Relaxed structures: P42/mnm MoO2(101) on C2/c Ta2O5(100)

1 cell of MoO2(101) on 1 of Ta2O5(100), with [010] along [010]; the film is strained by −1.5% and −1.7% in the plane and +1.5% along its normal. The learned potential PET-MAD placed the film on the substrate, for up to three pairs of terminations. DFT then relaxed up to 6 Å on each side of the interface, with the rest of the substrate held and the rest of the film rigid, and the same atoms of each slab alone.

The strained slab of P42/mnm MoO2(101) alone (10 Mo and 20 O atoms), relaxed in r2SCAN+rVV10:
30
Lattice="4.8378 0 0 0 5.5109 0 0 0 24" pbc="T T F"
O 2.336 1.527 6.598
O 2.497 4.282 6.596
Mo 1.276 0.119 7.144
Mo 3.558 2.875 7.145
O 4.602 1.045 7.851
O 0.232 3.8 7.853
O 2.662 2.733 8.884
O 2.17 5.487 8.884
Mo 3.616 1.09 9.676
Mo 1.217 3.844 9.679
O 0.155 2.293 10.265
O 4.678 5.05 10.265
O 2.56 1.521 11.297
O 2.272 4.276 11.3
Mo 1.207 2.733 11.905
Mo 3.626 5.493 11.902
O 0.224 1.111 12.694
O 4.605 3.869 12.697
O 2.193 2.692 13.664
O 2.638 5.45 13.663
Mo 1.269 1.067 14.479
Mo 3.563 3.825 14.478
O 4.715 2.305 15.066
O 0.115 5.06 15.069
O 2.312 1.418 16.178
O 2.514 4.171 16.184
Mo 3.777 2.69 16.678
Mo 1.058 5.444 16.681
O 4.739 1.155 17.457
O 0.088 3.91 17.459
